Relaxed surfaces of RbN7Hf6 (P3m1)

Miller indices refer to the conventional cell with roughly a = 3.2 Å, c = 20.0 Å. A slab's termination, or an adsorbate's site, needn't be the most stable one. Unless it was free, the lattice is the bulk crystal's, which may come from another functional.

A (0001) slab (12 Hf, 14 N and 2 Rb atoms), relaxed in r2SCAN with the first 18 atoms held:
28
Lattice="3.2152 0 0 0 5.5689 0 0 0 35.8871" pbc="T T F"
N 0 0 12.731
N 1.608 2.784 12.731
Hf 1.608 0.928 14.069
Hf 0 3.713 14.069
N 0 1.856 15.243
N 1.608 4.641 15.243
Hf 0 0 16.633
Hf 1.608 2.784 16.633
N 0 1.856 18.028
N 1.608 4.641 18.028
Hf 1.608 0.928 19.36
Hf 0 3.713 19.36
N 0 0 20.524
N 1.608 2.784 20.524
Hf 0 1.856 21.927
Hf 1.608 4.641 21.927
N 0 0 23.295
N 1.608 2.784 23.295
Rb 0 5.503 8.063
N 1.608 0.908 10.304
N 0 3.733 10.346
Hf 0 1.866 11.201
Hf 1.608 4.633 11.271
Hf 0 3.722 24.717
Hf 1.608 0.916 24.796
N 0 1.878 25.716
N 1.608 4.619 25.673
Rb 1.608 2.854 27.858

A (10-12) slab (24 Hf, 28 N and 4 Rb atoms), relaxed in r2SCAN with the first 24 atoms held:
56
Lattice="3.2152 0 0 0 20.7484 0 0 0 28.9441" pbc="T T F"
N 0 3.058 12.267
N 1.608 13.983 12.42
Hf 1.608 1.406 12.77
Hf 0 12.416 12.947
Hf 1.608 9.694 13.152
Hf 0 6.818 13.315
N 0 0.23 13.406
Rb 1.608 18.454 13.666
N 1.608 5.229 13.835
N 0 16.055 13.961
Hf 0 3.85 14.415
N 0 10.565 14.359
N 1.608 7.912 14.583
Hf 1.608 14.835 14.585
N 1.608 2.311 14.949
N 0 13.235 15.103
Hf 0 0.659 15.452
Hf 1.608 11.669 15.63
Hf 0 8.947 15.835
Hf 1.608 6.07 15.997
N 1.608 20.231 16.088
Rb 0 17.707 16.349
N 0 4.482 16.518
N 1.608 15.308 16.643
Hf 0 8.236 8.226
N 1.608 6.708 8.471
Hf 0 5.335 9.158
N 1.608 9.415 9.255
N 1.608 3.837 9.573
Hf 0 2.336 10.246
Rb 0 18.998 10.308
Hf 0 10.263 10.544
N 1.608 1.078 10.658
Hf 1.608 7.543 10.7
N 0 5.994 11.172
N 1.608 16.791 11.311
N 1.608 11.266 11.669
Hf 1.608 4.581 11.757
N 0 8.665 11.928
Hf 0 15.67 11.911
Hf 1.608 3.011 16.962
N 1.608 9.821 17.053
N 0 7.211 17.219
Hf 0 14.176 17.276
N 0 1.67 17.546
N 1.608 12.527 17.804
Hf 1.608 20.587 18.137
Hf 0 10.911 18.261
Hf 1.608 8.219 18.404
N 0 19.521 18.735
N 0 14.475 19.409
N 0 9.007 19.723
Rb 1.608 17.15 19.696
Hf 1.608 13.193 19.791
N 0 11.69 20.47
Hf 1.608 10.192 20.734

A (10-13) slab (24 Hf, 28 N and 4 Rb atoms), relaxed in r2SCAN with the first 26 atoms held:
56
Lattice="3.2152 0 0 1.6076 21.6624 0 0 0 27.6766" pbc="T T F"
Hf 1.608 0.512 11.878
N 3.215 7.817 11.913
N 1.608 10.478 12.019
N 1.608 15.974 12.305
Rb 3.215 18.391 12.309
N 1.608 20.929 12.363
Hf 3.215 14.686 12.772
Hf 3.215 5.814 13.088
N 1.608 13.035 13.088
Hf 1.608 8.688 13.283
N 1.608 4.174 13.408
Hf 3.215 11.415 13.417
Hf 3.215 2.733 13.812
N 1.608 1.14 14.152
Hf 1.608 21.1 14.447
N 1.608 6.743 14.482
N 3.215 9.404 14.588
N 3.215 14.9 14.874
Rb 1.608 17.318 14.878
N 3.215 19.855 14.932
Hf 1.608 13.612 15.341
Hf 1.608 4.74 15.657
N 3.215 11.961 15.657
Hf 3.215 7.615 15.853
N 3.215 3.1 15.978
Hf 1.608 10.341 15.986
Hf 3.215 7.825 8.205
N 1.608 6.279 8.252
Hf 3.215 4.858 8.797
N 1.608 3.303 9.009
Rb 1.608 19.433 9.112
N 1.608 8.846 9.362
Hf 3.215 1.739 9.479
N 1.608 0.423 9.731
N 3.215 16.991 9.773
Hf 1.608 15.845 10.233
Hf 1.608 6.879 10.585
Hf 3.215 9.753 10.639
N 3.215 13.973 10.609
N 3.215 5.256 10.872
Hf 1.608 12.576 10.951
Hf 1.608 3.781 11.27
N 3.215 2.187 11.562
Hf 1.608 1.584 16.236
N 3.215 0.179 16.649
N 3.215 5.756 16.997
Hf 3.215 19.95 17.008
N 1.608 8.352 17.185
N 1.608 13.699 17.512
N 1.608 18.815 17.461
Hf 3.215 12.4 17.743
Rb 3.215 16.314 18.063
N 1.608 10.85 18.34
Hf 1.608 6.655 18.409
Hf 3.215 9.341 18.447
N 3.215 7.496 19.409

A (10-11) slab (24 Hf, 28 N and 4 Rb atoms), relaxed in r2SCAN with the first 23 atoms held:
56
Lattice="3.2152 0 0 1.6076 20.1801 0 0 0 28.5809" pbc="T T F"
Hf 1.608 5.367 12.193
Rb 1.608 19.358 12.268
Hf 3.215 13.278 12.358
N 3.215 3.913 12.927
Hf 1.608 10.607 12.923
N 3.215 17.019 12.879
Hf 3.215 7.778 13.466
Hf 1.608 2.342 13.645
Hf 1.608 15.893 13.659
N 3.215 11.631 14.002
N 1.608 6.273 14.193
N 3.215 1.261 14.432
N 3.215 14.377 14.385
N 1.608 9.032 14.577
Hf 3.215 4.983 14.95
Rb 3.215 18.974 15.025
Hf 1.608 12.894 15.115
N 1.608 16.635 15.637
N 1.608 3.529 15.685
Hf 3.215 10.223 15.68
Hf 1.608 7.394 16.223
Hf 3.215 1.958 16.403
Hf 3.215 15.508 16.417
Hf 3.215 8.5 8.228
Rb 3.215 18.577 8.306
N 1.608 7.019 8.675
N 1.608 9.81 9.094
Hf 3.215 5.746 9.528
N 1.608 17.168 10.063
N 1.608 4.331 10.188
Hf 3.215 10.823 10.257
Hf 1.608 8.148 10.771
Hf 3.215 16.258 10.947
Hf 3.215 2.887 10.978
N 1.608 11.973 11.231
N 3.215 6.677 11.438
N 1.608 1.731 11.632
N 3.215 9.425 11.841
N 1.608 14.705 11.787
N 1.608 11.228 16.774
N 3.215 5.916 16.904
N 1.608 0.942 17.213
N 1.608 13.977 17.155
N 3.215 8.67 17.274
Hf 1.608 4.515 17.583
Hf 3.215 12.44 17.832
N 3.215 3.356 18.316
Hf 1.608 9.802 18.32
N 3.215 16.059 18.501
Rb 1.608 18.609 18.628
Hf 1.608 14.877 19.054
Hf 1.608 1.668 19.221
N 3.215 10.735 19.532
N 3.215 13.473 19.938
N 3.215 0.815 19.959
Hf 1.608 12.04 20.382

A (20-21) slab (48 Hf, 56 N and 8 Rb atoms), relaxed in r2SCAN with the first 56 atoms held:
112
Lattice="3.2152 0 0 1.6076 40.071 0 0 0 29.8122" pbc="T T F"
N 1.608 1.98 12.14
N 3.215 17.4 12.284
Hf 1.608 5.728 12.401
N 1.608 32.234 12.387
N 1.608 34.999 12.579
Hf 3.215 22.943 12.67
Hf 1.608 11.006 12.769
N 3.215 26.902 12.946
Rb 1.608 39.63 12.902
Hf 1.608 16.33 13.14
N 3.215 29.68 13.139
N 3.215 4.328 13.234
Hf 3.215 33.57 13.41
Hf 3.215 8.221 13.505
N 1.608 21.919 13.529
N 3.215 37.339 13.673
N 3.215 12.102 13.776
Hf 1.608 25.667 13.79
N 3.215 14.867 13.968
Hf 1.608 2.81 14.059
Hf 1.608 30.945 14.158
N 1.608 6.77 14.335
Rb 3.215 19.498 14.291
N 1.608 9.548 14.528
Hf 1.608 36.269 14.529
N 3.215 24.267 14.623
Hf 1.608 13.438 14.799
N 3.215 1.786 14.918
Hf 3.215 28.16 14.894
N 1.608 17.207 15.062
Hf 3.215 5.534 15.179
N 3.215 32.041 15.165
Hf 1.608 22.749 15.448
N 3.215 34.806 15.357
Hf 3.215 10.813 15.547
N 1.608 26.709 15.724
Rb 3.215 39.437 15.68
Hf 3.215 16.136 15.918
N 1.608 29.487 15.917
N 1.608 4.135 16.012
Hf 1.608 33.377 16.188
Hf 1.608 8.028 16.283
N 3.215 21.725 16.307
N 1.608 37.145 16.451
N 1.608 11.909 16.553
Hf 3.215 25.473 16.568
N 1.608 14.674 16.746
Hf 3.215 2.617 16.837
Hf 3.215 30.752 16.936
N 3.215 6.576 17.112
Rb 1.608 19.304 17.069
N 3.215 9.355 17.306
Hf 3.215 36.075 17.306
N 1.608 24.073 17.401
Hf 3.215 13.245 17.577
Hf 1.608 27.966 17.672
Hf 3.215 8.535 8.23
N 1.608 7.095 8.79
N 1.608 9.913 8.995
Rb 3.215 38.699 9.049
N 1.608 17.264 9.522
Hf 3.215 28.501 9.634
Hf 3.215 5.879 9.724
Hf 3.215 11.007 10.08
N 1.608 27.044 10.181
Hf 3.215 16.483 10.367
N 1.608 29.881 10.407
N 1.608 4.516 10.502
Rb 1.608 19.683 10.462
Hf 1.608 8.386 10.789
N 1.608 37.382 10.841
N 1.608 12.213 10.966
Hf 3.215 25.822 11.111
Hf 3.215 3.117 11.381
N 1.608 14.941 11.392
Hf 3.215 30.995 11.488
N 3.215 6.967 11.552
N 3.215 9.738 11.769
Hf 3.215 36.482 11.767
N 1.608 24.458 11.908
Hf 3.215 13.652 11.989
Hf 1.608 28.33 12.178
N 1.608 1.655 17.714
Hf 1.608 5.237 17.85
N 3.215 16.931 17.951
N 1.608 31.827 17.956
N 1.608 34.596 18.147
Hf 1.608 10.606 18.209
Hf 3.215 22.452 18.301
N 3.215 26.517 18.476
Hf 1.608 15.745 18.587
N 3.215 29.31 18.63
N 3.215 4.123 18.659
Hf 3.215 33.109 18.929
N 1.608 21.487 19.171
Hf 1.608 25.166 19.206
N 3.215 36.765 19.347
Rb 1.608 39.316 19.286
N 3.215 11.657 19.352
N 3.215 14.429 19.567
Hf 1.608 30.511 19.598
Hf 1.608 2.508 19.669
N 3.215 24.001 20.026
Hf 1.608 35.625 19.98
Hf 1.608 13.01 20.124
N 3.215 1.707 20.466
N 3.215 31.525 20.743
Rb 3.215 19.263 20.772
N 3.215 34.285 20.958
Hf 1.608 22.457 21.092
Hf 1.608 32.886 21.502
N 3.215 21.626 21.88

A (10-10) slab (24 Hf, 28 N and 4 Rb atoms), relaxed in r2SCAN with the first 23 atoms held:
56
Lattice="3.2152 0 0 0 19.9871 0 0 0 28.894" pbc="T T F"
N 1.608 2.308 12.591
Hf 1.608 6.065 12.591
Hf 1.608 11.356 12.591
Hf 1.608 16.693 12.591
N 0 4.726 13.519
Hf 0 8.629 13.519
N 0 12.519 13.519
N 0 15.291 13.519
Rb 0 19.933 13.519
Hf 1.608 3.27 14.447
N 1.608 7.239 14.447
N 1.608 10.024 14.447
Hf 1.608 13.923 14.447
N 1.608 17.701 14.447
N 0 2.308 15.375
Hf 0 6.065 15.375
Hf 0 11.356 15.375
Hf 0 16.693 15.375
N 1.608 4.726 16.303
Hf 1.608 8.629 16.303
N 1.608 12.519 16.303
N 1.608 15.291 16.303
Rb 1.608 19.933 16.303
Hf 0 8.578 8.237
N 1.608 7.183 8.891
N 1.608 10.006 8.901
N 1.608 17.408 8.935
Hf 0 16.647 9.801
Hf 0 6.03 9.908
Hf 0 11.171 9.909
Rb 1.608 19.811 9.896
N 1.608 12.437 10.708
N 1.608 4.727 10.773
Hf 1.608 8.608 10.799
N 1.608 15.186 10.937
Hf 0 13.941 11.627
N 0 7.247 11.659
N 0 10.023 11.682
N 0 17.676 11.651
Hf 0 3.434 11.766
N 0 7.239 17.205
N 0 10.047 17.173
Hf 0 13.874 17.194
Hf 0 3.17 17.313
N 0 17.609 17.353
Hf 1.608 5.939 18.026
Hf 1.608 11.327 18.04
Hf 1.608 16.462 18.063
N 1.608 2.269 18.251
N 0 4.838 18.929
N 0 12.433 19.106
N 0 15.209 19.116
Hf 1.608 13.838 19.773
Rb 0 0.166 20.01
Hf 1.608 3.372 20.099
N 0 2.598 20.944
